Relaxed point defects in YF3 (P-3c1)

Each is one defect in a periodic cell, named by the atoms that it adds and removes. Nearby atoms may have rearranged, and its site needn't be the most stable one. Unless it was free, the lattice is the bulk crystal's, which may come from another functional.

One interstitial Ag atom (AgF54Y18, charge -3), loosely relaxed in r2SCAN:
73
Lattice="6.7654 0 -6.9504 -3.3827 5.859 -6.9504 3.3827 5.859 6.9504" pbc="T T T"
F 3.435 5.901 -12.755
F 4.24 7.668 -11.082
F 4.484 4.249 -10.969
F 2.104 5.937 -10.865
F 3.534 5.733 -8.907
Y 4.345 7.85 -8.812
Y 4.517 3.736 -8.66
Y 1.177 5.788 -8.728
F 6.011 2.054 -7.49
F -1.53 5.686 -7.483
F 5.608 5.259 -7.439
F 2.481 7.248 -7.41
F 5.845 10.165 -7.423
F 2.14 4.308 -7.341
Ag 3.298 9.647 -6.828
F 4.967 7.572 -6.579
F 4.21 3.36 -6.396
F 0.673 6.14 -6.362
F 6.771 3.891 -5.556
F 3.382 5.789 -5.488
F -0.012 3.882 -5.29
Y 5.597 1.932 -5.222
Y -1.198 5.88 -5.198
Y 5.648 5.921 -5.24
Y 2.108 7.669 -5.165
Y 2.299 3.792 -5.135
Y 5.52 9.841 -5.05
F 6.666 7.906 -4.733
F -0.058 7.79 -4.584
F 3.431 1.825 -4.537
F 8.078 5.734 -4.15
F 4.517 4.122 -4.13
F 4.17 7.8 -4.061
F 0.77 1.868 -4.002
F 1.353 5.599 -3.989
F 1.089 10.024 -4.031
F 3.703 10.448 -3.8
F 6.718 4.029 -3.033
F 5.733 6.193 -2.957
F 8.567 7.88 -2.977
F 2.388 3.496 -2.896
F -0.907 6.09 -2.926
F 1.918 7.909 -2.851
F 2.313 0.266 -2.822
F 5.452 2.053 -2.77
F 5.729 9.42 -2.733
F 3.292 5.813 -2.31
F 0.026 3.849 -2.166
Y 4.533 3.913 -1.851
Y 7.798 5.661 -1.857
Y 1.2 1.91 -1.724
Y 1.036 5.927 -1.737
Y 4.49 7.713 -1.713
Y 1.007 9.814 -1.711
F 3.305 9.691 -1.474
F 3.443 1.892 -1.409
F -0.08 7.846 -1.409
F 6.754 7.655 -1.304
F 2.004 4.318 -0.516
F 5.03 5.777 -0.55
F 2.642 7.428 -0.495
F 1.635 2.042 0.518
F 4.103 3.383 0.479
F 0.79 6.321 0.536
F 1.176 9.299 0.493
F 7.693 6.227 0.634
F 4.96 7.897 0.604
F 3.351 5.817 1.43
Y 2.281 3.844 1.734
Y 5.62 5.834 1.834
Y 2.164 7.76 1.755
F 2.312 3.684 4.064
F 3.274 5.934 4.774

One interstitial Ag atom (AgF54Y18, charge -2, atomic moments summing to 0.8 μB), loosely relaxed in r2SCAN:
73
Lattice="6.7654 0 -6.9504 -3.3827 5.859 -6.9504 3.3827 5.859 6.9504" pbc="T T T"
F 3.301 5.756 -11.321
F 4.342 7.995 -11.056
Y 4.594 3.84 -8.727
Y 1.073 5.807 -8.713
Y 4.472 7.87 -8.722
F 3.394 5.832 -8.473
F 5.989 2.48 -7.531
F 1.797 4.049 -7.471
F -0.848 5.336 -7.509
F 5.78 5.347 -7.479
F 2.593 8.135 -7.483
F 4.853 9.69 -7.446
F 4.128 3.647 -6.428
F 1.107 6.329 -6.416
F 4.893 7.521 -6.431
F 0.009 3.944 -5.572
F 6.827 3.9 -5.568
F 3.32 9.752 -5.54
Y 5.632 1.995 -5.172
Y 2.221 3.839 -5.202
F 3.399 5.839 -5.228
Y 5.741 5.847 -5.209
Y -1.118 5.953 -5.159
Y 2.218 7.84 -5.192
Y 5.585 9.683 -5.169
F 3.399 1.988 -4.623
F 0.07 7.82 -4.567
F 6.707 7.802 -4.633
F 0.886 2.146 -4.076
F -1.877 3.997 -4.054
F 4.822 4.039 -4.058
F 7.908 5.584 -4.091
F 1.337 9.966 -4.056
F 1.181 5.563 -4.018
F 4.22 7.991 -4.043
F 4.359 11.328 -4.043
F 2.394 0.374 -2.883
F 5.453 1.762 -2.901
F 2.569 3.741 -2.911
F -1.123 6.151 -2.867
F 5.609 6.169 -2.937
F 1.973 7.687 -2.893
F 8.643 7.756 -2.912
F 5.903 9.575 -2.872
F 6.723 3.914 -2.382
F 0.073 3.933 -2.333
F 3.39 9.726 -2.31
Y 1.199 2.053 -1.782
Y 4.575 3.887 -1.758
Y 7.923 5.78 -1.8
Y 1.155 9.749 -1.784
Y 1.047 5.887 -1.747
F 3.391 5.883 -1.725
Y 4.571 7.88 -1.744
F 3.465 1.973 -1.425
F -0.037 7.833 -1.39
F 6.785 7.777 -1.367
F 1.88 4.201 -0.53
F 5.68 5.409 -0.533
F 2.671 8.062 -0.512
Ag 0.023 0.012 -0.003
F 1.95 2.041 0.494
F 4.192 3.599 0.526
F 1 6.38 0.523
F 5.007 7.685 0.527
F 7.658 6.371 0.58
F 0.798 9.25 0.567
F 3.392 5.9 1.511
Y 2.317 3.862 1.766
Y 5.712 5.917 1.765
Y 2.186 7.891 1.77
F 2.444 3.731 4.097
F 3.438 5.983 4.336

One interstitial Ag atom (AgF54Y18, charge +2, atomic moments summing to 1 μB), loosely relaxed in r2SCAN:
73
Lattice="6.7654 0 -6.9504 -3.3827 5.859 -6.9504 3.3827 5.859 6.9504" pbc="T T T"
F 3.387 5.852 -11.871
F 3.394 5.854 -8.8
Y 4.55 3.838 -8.696
Y 1.059 5.86 -8.693
Y 4.566 7.863 -8.699
F 6.074 2.154 -7.498
F 1.977 4.068 -7.51
F -1.129 5.373 -7.514
F 5.648 5.528 -7.509
F 2.558 7.973 -7.508
F 5.268 10.052 -7.49
Ag -3.369 5.857 -6.942
F 4.269 3.681 -6.38
F 1.077 6.187 -6.379
F 4.848 7.706 -6.388
F 0.019 3.884 -5.738
F 6.79 3.919 -5.736
F 3.38 9.765 -5.74
Y 2.221 3.855 -5.262
Y 5.718 5.85 -5.26
Y 2.24 7.88 -5.261
F 3.397 5.858 -5.244
Y 5.539 2.185 -5.094
Y -0.852 5.834 -5.099
Y 5.501 9.545 -5.094
F 0.053 7.84 -4.765
F 6.785 7.755 -4.764
F 3.345 1.985 -4.749
F 0.804 2.267 -4.008
F 7.562 2.257 -4.02
F -1.804 4.047 -4.017
F 4.904 4.1 -3.996
F 1.118 5.429 -3.997
F 7.808 5.414 -4.008
F 4.167 8.033 -4.003
F 1.576 9.898 -4.011
F 4.428 11.26 -4.012
F 2.364 0.453 -2.92
F 5.216 1.814 -2.92
F 2.625 3.679 -2.927
F -1.016 6.298 -2.924
F 5.674 6.283 -2.934
F 1.889 7.612 -2.937
F 8.596 7.666 -2.914
F 5.988 9.446 -2.923
F -0.77 9.456 -2.91
F 6.741 3.871 -2.166
F 0.008 3.959 -2.166
F 3.448 9.727 -2.182
Y 1.289 2.163 -1.836
Y 7.644 5.878 -1.833
Y 1.256 9.522 -1.838
Y 4.555 3.834 -1.667
Y 1.075 5.872 -1.671
F 3.396 5.852 -1.687
Y 4.568 7.859 -1.671
F 3.412 1.947 -1.193
F 0.001 7.794 -1.195
F 6.773 7.828 -1.193
F 5.715 5.525 -0.552
F 1.941 4.007 -0.545
F 2.524 8.031 -0.549
F 1.525 1.663 0.559
F 4.234 3.738 0.576
F 1.144 6.183 0.578
F 7.92 6.339 0.581
F 4.817 7.643 0.581
F 0.718 9.56 0.566
Y 2.231 3.849 1.769
Y 5.733 5.848 1.762
Y 2.24 7.874 1.762
F 3.399 5.86 1.87
F 3.405 5.859 4.938

One interstitial He atom (F54HeY18), relaxed in r2SCAN with the lattice free:
73
Lattice="-3.3825 -5.8587 6.9581 -6.7651 0 -6.9581 0 0 -20.8743" pbc="T T T"
F -7.552 -2.337 -23.853
Y -8.977 -3.869 -22.607
Y -5.648 -2.06 -22.622
F -4.557 -0.317 -21.48
F -8.737 -4.06 -20.312
F -5.926 -2.098 -20.275
F -3.393 -1.97 -19.701
Y -4.451 -0.057 -19.133
F -0.019 -0.022 -19.108
F -6.778 -3.911 -18.77
F -5.163 -1.844 -17.903
F -2.35 -0.486 -17.926
F -7.778 -5.388 -16.894
F -4.97 -4.098 -16.869
F -7.548 -2.273 -16.871
F -3.384 -1.972 -16.028
F -0.019 -0.022 -16.024
Y -8.97 -3.879 -15.664
Y -5.738 -5.857 -15.649
Y -5.618 -2.053 -15.642
F -6.784 -3.918 -15.096
F -4.255 -3.755 -14.492
F -1.388 -1.803 -14.522
F -4.492 -0.35 -14.485
He -0.019 -0.022 -13.919
F -5.693 -5.553 -13.354
F -8.797 -4.1 -13.317
F -5.93 -2.147 -13.347
F -3.4 -1.985 -12.743
Y -4.567 -3.85 -12.197
Y -1.215 -2.024 -12.175
Y -4.447 -0.046 -12.19
F -6.801 -3.931 -11.811
F -0.019 -0.022 -11.815
F -2.637 -3.63 -10.968
F -5.215 -1.805 -10.97
F -2.407 -0.515 -10.945
F -7.835 -5.417 -9.912
F -5.022 -4.058 -9.936
F -7.543 -2.272 -9.911
F -3.407 -1.992 -9.069
Y -5.734 -5.846 -8.706
Y -5.636 -2.058 -8.691
Y -2.36 -0.016 -8.684
F -0.019 -0.022 -8.731
F -6.792 -3.933 -8.138
F -4.259 -3.805 -7.564
F -1.448 -1.843 -7.527
F -4.516 -0.345 -7.534
F -5.628 -5.585 -6.359
F -8.753 -4.078 -6.389
F -5.921 -2.171 -6.396
F -3.41 -1.971 -5.785
Y -4.537 -3.843 -5.217
Y -1.208 -2.034 -5.232
Y -4.442 -0.028 -5.239
F -0.019 -0.022 -5.149
F -6.772 -3.941 -4.853
F -2.633 -3.566 -3.986
F -5.217 -1.809 -4.01
F -2.347 -0.489 -4.012
F -7.838 -5.414 -2.953
F -4.968 -4.094 -2.954
F -3.413 -1.962 -2.111
F -0.019 -0.022 -1.816
Y -2.226 -3.856 -1.726
F -6.775 -3.932 -1.18
F -4.263 -3.732 -0.569
F -1.432 -1.824 -0.576
F -5.669 -5.558 0.569
Y -4.549 -3.845 1.727
Y -1.194 -2.047 1.719
F -2.642 -3.631 2.946

Ca in place of one Y atom (CaF54Y17, charge +1), loosely relaxed in r2SCAN:
72
Lattice="6.7654 0 -6.9504 -3.3827 5.859 -6.9504 3.3827 5.859 6.9504" pbc="T T T"
F 3.277 5.798 -12.01
F 4.296 7.902 -11.113
Y 4.464 3.98 -8.706
Y 1.127 5.86 -8.734
Y 4.511 7.938 -8.683
F 3.381 5.959 -8.512
F 2.026 3.989 -7.561
F 2.524 8.255 -7.488
F 5.193 9.902 -7.52
F -0.974 5.437 -7.381
F 5.687 5.435 -7.36
F 6.705 1.977 -7.057
F 4.354 3.437 -6.505
F 1.363 6.163 -6.501
F 4.785 7.66 -6.354
F 0.001 3.951 -5.819
F 3.364 9.796 -5.672
F 6.809 3.916 -5.491
Y 2.2 3.937 -5.29
Y 5.737 5.852 -5.17
F -0.054 7.888 -5.177
Y 2.22 7.857 -5.248
Y 5.56 9.714 -5.228
Y 5.541 1.993 -5.054
F 3.447 5.846 -5.132
Ca -1.102 5.849 -4.931
F 3.276 1.991 -4.712
F 6.745 7.829 -4.691
F 0.792 2.42 -4.155
F 4.785 3.997 -4.054
F 1.432 9.877 -4.055
F 4.346 11.446 -4.086
F -1.877 3.911 -3.967
F 1.067 5.484 -4.002
F 7.882 5.628 -3.961
F 4.138 8.152 -3.955
F 1.771 7.648 -2.954
F -0.839 9.375 -2.975
F 5.878 9.81 -2.968
F 5.379 1.797 -2.859
F 2.537 3.764 -2.908
F 5.511 6.182 -2.95
F -1.127 6.188 -2.723
F 6.773 3.927 -2.362
F -0.064 3.941 -2.08
F 3.321 9.831 -2.08
Y 1.186 2.114 -2.047
Y 1.082 9.597 -1.781
Y 4.568 3.906 -1.748
Y 1.022 5.838 -1.682
Y 7.825 5.864 -1.743
Y 4.518 7.868 -1.73
F 3.325 5.863 -1.61
F 6.756 7.857 -1.531
F 3.387 1.937 -1.313
F -0.047 7.77 -1.167
F 5.812 5.518 -0.623
F 2.503 8.037 -0.572
F 1.825 3.845 -0.48
F 1.317 0.787 -0.085
F 4.187 4.057 0.498
F 7.902 6.413 0.461
F 4.852 7.622 0.484
F 0.762 9.55 0.525
F 1.191 6.157 0.595
Y 5.684 5.847 1.678
Y 2.186 7.979 1.699
Y 2.276 4.024 1.76
F 3.404 6.016 1.962
F 5.608 6.227 4
F 2.173 7.703 4.325
F 3.359 5.693 5.113

Ca in place of one Y atom (CaF54Y17, atomic moments summing to 0.9 μB), loosely relaxed in r2SCAN:
72
Lattice="6.7654 0 -6.9504 -3.3827 5.859 -6.9504 3.3827 5.859 6.9504" pbc="T T T"
F 3.258 5.834 -12.046
F 4.798 3.955 -10.922
Y 4.57 3.856 -8.667
Y 1.138 5.858 -8.709
Y 4.519 7.904 -8.692
F 3.428 5.863 -8.517
F 6.022 2.262 -7.478
F 1.869 3.977 -7.522
F 2.538 8.182 -7.509
F 5.208 9.886 -7.498
F 5.782 5.388 -7.434
F -1.002 5.52 -7.439
F 1.348 6.178 -6.477
F 4.173 3.685 -6.407
F 4.804 7.602 -6.393
F -0.007 3.937 -5.696
F 3.361 9.755 -5.669
F 6.811 3.88 -5.608
Y 5.581 2.016 -5.205
Y 2.182 3.916 -5.241
Y 5.74 5.821 -5.201
Y 2.222 7.834 -5.214
Y 5.576 9.71 -5.195
F 3.456 5.859 -5.055
Ca -1.105 5.834 -4.993
F 0.004 7.871 -5.002
F 3.359 1.974 -4.724
F 6.741 7.799 -4.741
F 7.701 2.117 -4.194
F 0.853 2.295 -4.115
F 4.883 3.992 -4.025
F 7.834 5.509 -3.988
F 1.129 5.566 -4.011
F 4.168 8.133 -3.974
F 1.432 9.893 -4.043
F 4.348 11.34 -4.029
F 5.446 1.729 -2.938
F 2.559 3.749 -2.916
F 5.591 6.223 -2.939
F 1.844 7.688 -2.904
F -0.828 9.471 -2.928
F 5.9 9.663 -2.905
F -1.086 6.251 -2.78
F 6.785 3.905 -2.312
F -0.014 3.951 -2.302
F 3.31 9.843 -2.127
Y 1.124 2.061 -1.914
Y 4.572 3.871 -1.754
Y 1.041 5.843 -1.716
Y 7.818 5.853 -1.731
Y 4.53 7.907 -1.725
Y 1.113 9.655 -1.739
F 3.353 5.865 -1.617
F 3.419 1.945 -1.364
F 6.786 7.826 -1.382
F -0.019 7.794 -1.192
F 5.786 5.462 -0.604
F 1.778 3.868 -0.513
F 2.549 8.09 -0.542
F 1.467 1.278 0.215
F 4.16 3.921 0.484
F 7.845 6.297 0.524
F 4.878 7.591 0.5
F 0.776 9.57 0.538
F 1.191 6.19 0.572
Y 5.708 5.845 1.717
Y 2.203 7.963 1.73
Y 2.276 3.951 1.758
F 3.388 5.949 1.903
F 5.585 6.235 4.002
F 2.05 7.618 4.048
F 3.378 5.801 5.278

Ca in place of one Y atom (CaF144Y47, charge -1), relaxed in r2SCAN:
192
Lattice="-6.7654 -11.718 0 -13.5308 0 0 0 0 -13.9008" pbc="T T T"
F -15.708 -11.361 -13.379
F -9.104 -11.312 -13.36
F -18.868 -9.857 -13.366
F -12.019 -9.914 -13.353
F -16.086 -8.019 -13.353
F -9.345 -8.041 -13.357
F -5.698 -5.45 -13.356
F -15.419 -4.065 -13.356
F -8.656 -4.079 -13.361
F -12.724 -2.2 -13.363
F -5.95 -2.193 -13.356
F -12.449 -5.461 -13.349
F -13.534 -7.821 -12.623
F -6.776 -7.798 -12.639
F -10.123 -1.976 -12.608
F -3.372 -1.962 -12.64
Y -7.913 -9.701 -12.174
Y -18.082 -7.915 -12.166
Y -11.32 -7.883 -12.159
Y -14.583 -5.87 -12.162
F -3.39 -5.856 -12.163
Y -7.817 -5.85 -12.158
Y -11.317 -3.803 -12.152
Y -4.554 -3.835 -12.16
Y -7.945 -1.991 -12.166
Ca -11.24 -0.001 -12.161
Y -4.406 -0.001 -12.159
F -0.094 0 -12.151
Y -14.71 -9.727 -12.15
F -10.157 -5.861 -12.149
Y -14.679 -2.017 -12.145
F -6.705 0.001 -12.147
F -10.138 -9.757 -11.683
F -16.888 -9.742 -11.71
F -13.543 -3.92 -11.685
F -6.768 -3.898 -11.696
F -12.714 -9.521 -10.964
F -5.959 -9.513 -10.959
F -8.652 -7.655 -10.967
F -15.421 -7.64 -10.959
F -12.466 -6.269 -10.965
F -5.686 -6.258 -10.974
F -9.32 -3.697 -10.967
F -2.579 -3.674 -10.965
F -12.102 -1.865 -10.956
F -5.25 -1.808 -10.968
F -2.343 -0.408 -10.961
F -8.946 -0.359 -10.937
F -11.234 -11.324 -9.865
F -8.262 -9.928 -9.875
F -17.723 -8.051 -9.862
F -10.958 -8.049 -9.866
F -14.608 -5.463 -9.864
F -7.828 -5.473 -9.864
F -11.62 -4.091 -9.867
F -4.881 -4.067 -9.868
F -7.558 -2.231 -9.87
F -17.967 -11.337 -9.813
F -15.011 -9.88 -9.842
F -14.38 -2.187 -9.848
F -6.761 -7.819 -9.151
F -10.138 -1.962 -9.174
F -13.525 -7.807 -9.143
F -3.391 -1.959 -9.142
Y -15.887 -11.709 -8.706
Y -19.11 -9.707 -8.696
Y -12.366 -9.695 -8.686
Y -15.74 -7.878 -8.684
Y -8.971 -7.894 -8.689
Y -12.48 -5.858 -8.686
F -10.136 -5.869 -8.678
Y -5.717 -5.869 -8.69
F -3.381 -5.857 -8.679
Y -15.738 -3.832 -8.683
Y -8.97 -3.837 -8.691
Y -12.351 -2.013 -8.711
Y -5.602 -2.03 -8.687
F -6.769 -0.003 -8.685
Y -2.343 -0.005 -8.687
F -0.004 -0.004 -8.679
F -16.903 -9.75 -8.187
F -10.149 -9.768 -8.212
F -13.521 -3.898 -8.221
F -6.757 -3.917 -8.198
F -14.331 -9.52 -7.475
F -7.572 -9.532 -7.497
F -11.638 -7.656 -7.487
F -4.87 -7.657 -7.487
F -7.839 -6.261 -7.491
F -14.605 -6.247 -7.489
F -10.949 -3.664 -7.495
F -4.19 -3.672 -7.488
F -8.261 -1.799 -7.501
F -1.501 -1.796 -7.48
F -11.222 -0.415 -7.471
F -4.464 -0.394 -7.49
F -15.824 -11.328 -6.397
F -9.067 -11.322 -6.399
F -18.805 -9.927 -6.398
F -12.033 -9.922 -6.397
F -9.334 -8.053 -6.401
F -16.096 -8.033 -6.391
F -12.447 -5.461 -6.401
F -5.676 -5.472 -6.395
F -15.416 -4.064 -6.397
F -8.651 -4.065 -6.403
F -12.723 -2.199 -6.399
F -5.955 -2.188 -6.4
F -13.525 -7.812 -5.677
F -6.764 -7.811 -5.687
F -10.142 -1.959 -5.676
F -3.379 -1.954 -5.683
Y -14.698 -9.695 -5.203
Y -7.928 -9.691 -5.213
Y -11.314 -7.885 -5.209
Y -4.553 -7.885 -5.206
Y -14.571 -5.862 -5.207
F -10.145 -5.862 -5.211
Y -7.806 -5.858 -5.211
F -3.38 -5.856 -5.191
Y -11.316 -3.833 -5.212
Y -4.547 -3.833 -5.209
Y -14.694 -2.026 -5.206
Y -7.933 -2.023 -5.215
Y -11.183 -0.001 -5.211
F -6.759 0 -5.203
Y -4.421 -0.001 -5.209
F 0.001 0 -5.201
F -16.908 -9.76 -4.748
F -10.145 -9.765 -4.742
F -13.529 -3.907 -4.738
F -6.76 -3.908 -4.747
F -12.72 -9.525 -4.02
F -5.959 -9.512 -4.023
F -15.412 -7.657 -4.018
F -8.647 -7.657 -4.025
F -5.686 -6.26 -4.019
F -12.447 -6.249 -4.026
F -9.329 -3.68 -4.03
F -2.568 -3.659 -4.02
F -12.035 -1.795 -4.024
F -5.263 -1.8 -4.024
F -9.063 -0.393 -4.024
F -2.307 -0.398 -4.023
F -17.987 -11.298 -2.948
F -11.23 -11.323 -2.924
F -15.029 -9.92 -2.912
F -8.268 -9.923 -2.935
F -17.713 -8.059 -2.919
F -10.954 -8.047 -2.926
F -14.602 -5.456 -2.925
F -7.84 -5.469 -2.925
F -11.635 -4.063 -2.928
F -4.875 -4.062 -2.927
F -14.336 -2.186 -2.919
F -7.563 -2.199 -2.94
F -13.523 -7.802 -2.215
F -6.755 -7.819 -2.194
F -10.138 -1.968 -2.228
F -3.383 -1.951 -2.201
Y -9.108 -11.713 -1.73
F -6.768 -11.714 -1.737
Y -19.115 -9.704 -1.708
Y -12.367 -9.689 -1.729
Y -15.736 -7.882 -1.725
Y -8.972 -7.885 -1.733
F -16.901 -5.85 -1.747
F -10.146 -5.862 -1.731
Y -5.715 -5.858 -1.73
Y -12.483 -5.85 -1.727
Y -15.736 -3.824 -1.729
Y -8.974 -3.839 -1.732
Y -12.344 -2.012 -1.723
Y -5.6 -2.023 -1.73
Y -9.123 -0.009 -1.709
F -6.769 0.001 -1.727
F -10.156 -9.759 -1.272
F -13.526 -3.899 -1.265
F -6.76 -3.909 -1.269
F -16.903 -9.757 -1.233
F -7.613 -9.531 -0.566
F -7.842 -6.254 -0.55
F -14.595 -6.246 -0.551
F -10.958 -3.666 -0.55
F -8.248 -1.838 -0.57
F -11.201 -0.382 -0.608
F -14.324 -9.49 -0.544
F -11.648 -7.653 -0.545
F -4.852 -7.626 -0.548
F -4.193 -3.672 -0.549
F -1.494 -1.789 -0.539
F -4.469 -0.394 -0.548

Mg in place of one Y atom (F54MgY17, charge -1), loosely relaxed in r2SCAN:
72
Lattice="6.7654 0 -6.9504 -3.3827 5.859 -6.9504 3.3827 5.859 6.9504" pbc="T T T"
F 3.413 5.858 -12.162
F 4.774 4.053 -10.986
Y 4.559 3.837 -8.733
Y 1.018 5.835 -8.654
F 3.372 5.844 -8.671
Y 4.566 7.85 -8.701
F 5.915 2.223 -7.541
F 1.797 3.965 -7.509
F 5.705 5.473 -7.545
F 2.609 8.105 -7.493
F 5.273 9.927 -7.511
F -1.066 5.482 -7.42
F 1.383 6.143 -6.455
F 4.161 3.71 -6.448
F 4.918 7.67 -6.405
F 6.769 3.904 -5.728
F 3.366 9.755 -5.634
F -0.049 4.094 -5.511
Y 5.597 2.013 -5.234
Y 2.19 3.911 -5.232
Mg -1.269 5.849 -5.187
F 3.516 5.863 -5.186
Y 5.778 5.857 -5.224
Y 2.189 7.811 -5.192
Y 5.595 9.703 -5.199
F -0.047 7.624 -4.894
F 3.37 1.967 -4.812
F 6.766 7.811 -4.703
F 0.819 2.192 -4.03
F 7.525 2.223 -4.001
F 4.924 4.025 -4.034
F 7.837 5.405 -4.024
F 4.182 8.043 -4.01
F 1.43 9.94 -4.016
F 4.465 11.355 -4.034
F 1.373 5.551 -3.936
F -1.078 6.222 -3.02
F 8.655 7.641 -2.951
F 2.316 0.417 -2.905
F 5.233 1.791 -2.905
F 2.624 3.57 -2.914
F 5.685 6.231 -2.924
F 1.87 7.74 -2.89
F -0.8 9.461 -2.942
F 5.907 9.538 -2.908
F 0.022 3.904 -2.261
F 6.779 3.899 -2.205
F 3.351 9.79 -2.249
Y 1.027 5.874 -1.755
Y 1.192 2.025 -1.703
Y 4.569 3.813 -1.731
F 3.371 5.869 -1.727
Y 7.796 5.861 -1.747
Y 4.536 7.891 -1.747
Y 1.169 9.724 -1.705
F -0.006 7.808 -1.283
F 6.754 7.81 -1.289
F 3.4 1.933 -1.169
F 1.886 4.067 -0.555
F 5.694 5.449 -0.539
F 2.592 8.145 -0.528
F 7.865 6.243 0.527
F 1.082 6.313 0.54
F 4.816 7.626 0.546
F 0.767 9.485 0.538
F 1.381 1.805 0.561
F 4.194 3.66 0.564
Y 2.224 3.74 1.736
F 3.35 5.854 1.743
Y 5.685 5.86 1.746
Y 2.229 7.973 1.737
F 3.376 5.864 5.206

Mg in place of one Y atom (F54MgY17, charge +1), loosely relaxed in r2SCAN:
72
Lattice="6.7654 0 -6.9504 -3.3827 5.859 -6.9504 3.3827 5.859 6.9504" pbc="T T T"
F 3.549 5.789 -11.629
F 4.725 3.635 -10.9
F 2.313 7.432 -9.857
Y 4.59 3.855 -8.672
Y 1.2 5.772 -8.668
Y 4.446 7.882 -8.684
F 3.514 5.833 -8.417
F 5.752 2.301 -7.467
F 1.822 3.804 -7.47
F -0.768 5.522 -7.52
F 5.928 5.553 -7.519
F 2.34 8.222 -7.513
F 5.225 9.624 -7.459
F 4.172 4.107 -6.443
F 1.596 6.013 -6.357
F 4.462 7.364 -6.428
F 6.745 3.904 -5.682
Mg -1.489 5.555 -5.7
F 0.114 7.967 -5.574
F 3.444 9.78 -5.64
F -0.016 4.144 -5.372
Y 2.48 7.808 -5.257
F 3.454 1.896 -5.209
Y 5.821 1.887 -5.161
Y 2.276 3.861 -5.246
Y 5.595 5.767 -5.182
F 6.74 7.762 -5.198
Y 5.663 9.813 -5.136
F 3.396 5.798 -4.734
F -0.385 6.826 -4.381
F 1.493 9.575 -4.059
F 1.127 2.306 -3.998
F 7.82 2.425 -3.994
F 4.816 3.733 -4.021
F 7.592 5.596 -3.988
F 4.423 8.107 -4.015
F 4.275 11.473 -3.989
F 2.004 7.222 -3.091
F 2.428 4.301 -2.975
F -1.015 6.011 -2.958
F 5.291 6 -2.897
F 5.894 9.863 -2.851
F 3.397 9.707 -2.282
F 0.017 3.878 -2.245
F 6.749 3.934 -2.201
F 3.375 1.982 -1.756
Y 4.535 3.993 -1.754
Y 1.212 9.786 -1.792
Y 1.059 1.923 -1.713
Y 7.969 5.757 -1.669
Y 4.503 7.826 -1.707
Y 1.153 5.769 -1.609
F 0 7.84 -1.55
F 6.793 7.771 -1.612
F 3.397 5.902 -1.255
F 2.411 8.205 -0.57
F 1.864 3.766 -0.528
F 5.962 5.611 -0.493
F 4.156 4.143 0.533
F 0.843 9.887 0.534
F 1.127 1.459 0.56
F 1.484 6.048 0.59
F 8.368 5.98 0.601
F 4.536 7.525 0.596
Y 2.163 4.082 1.765
Y 5.634 5.785 1.775
Y 2.362 7.911 1.779
F 3.399 5.906 2.193
F 2.588 4.106 4.039
F 5.301 5.979 4.029
F 2.327 7.389 4.062
F 3.435 5.795 5.702

Mg in place of one Y atom (F54MgY17, charge +3), loosely relaxed in r2SCAN:
72
Lattice="6.7654 0 -6.9504 -3.3827 5.859 -6.9504 3.3827 5.859 6.9504" pbc="T T T"
F 3.315 5.795 -11.96
F 4.424 7.854 -10.866
Y 4.571 3.777 -8.654
Y 1.127 5.86 -8.657
F 3.534 5.842 -8.58
Y 4.422 7.927 -8.531
F -0.884 5.424 -7.567
F 1.872 3.926 -7.55
F 5.882 5.458 -7.524
F 2.381 8.203 -7.488
F 5.208 9.771 -7.457
F 5.906 2.23 -7.44
F 4.208 3.872 -6.395
F 1.503 6.044 -6.372
F 4.589 7.449 -6.347
F -0.049 4.032 -5.654
Mg -1.572 5.444 -5.667
F 3.383 9.739 -5.691
F 6.849 3.772 -5.536
F 0.173 8.113 -5.392
Y 2.207 3.887 -5.277
Y 5.594 1.93 -5.179
Y 5.688 5.73 -5.187
Y 2.361 7.788 -5.198
Y 5.571 9.705 -5.153
F 6.764 7.776 -4.955
F 3.362 1.976 -4.806
F 3.399 5.803 -4.802
F 0.899 2.438 -3.977
F 4.876 3.884 -4.01
F -1.86 4.053 -4.02
F 7.718 5.537 -3.977
F 4.285 8.151 -3.971
F 1.522 9.776 -4.037
F 4.342 11.324 -3.981
F 0.368 5.774 -3.833
F -1.024 6.676 -3.848
F 2.435 4.244 -2.99
F 5.507 1.656 -2.932
F 5.478 6.165 -2.945
F 2.006 7.498 -2.929
F 6.031 9.611 -2.93
F 6.773 3.883 -2.293
F 3.389 9.756 -2.253
F -0.004 3.902 -2.192
Y 4.546 3.948 -1.775
Y 1.164 9.628 -1.786
Y 1.098 1.94 -1.695
Y 7.879 5.811 -1.723
Y 4.537 7.864 -1.702
Y 1.212 5.769 -1.587
F 3.372 2.007 -1.533
F 3.437 5.906 -1.375
F -0.077 7.694 -1.436
F 6.778 7.768 -1.308
F 5.869 5.5 -0.626
F 1.87 3.818 -0.514
F 2.463 8.143 -0.528
F 1.339 1.402 0.522
F 4.183 4.292 0.501
F 0.785 9.729 0.513
F 1.394 6.069 0.624
F 7.925 6.185 0.578
F 4.731 7.594 0.593
Y 5.702 5.822 1.717
Y 2.292 4.077 1.754
Y 2.275 7.925 1.791
F 3.423 5.999 2.192
F 2.576 3.773 4.003
F 5.485 6.216 3.958
F 2.023 7.618 4.064
F 3.395 5.779 5.448
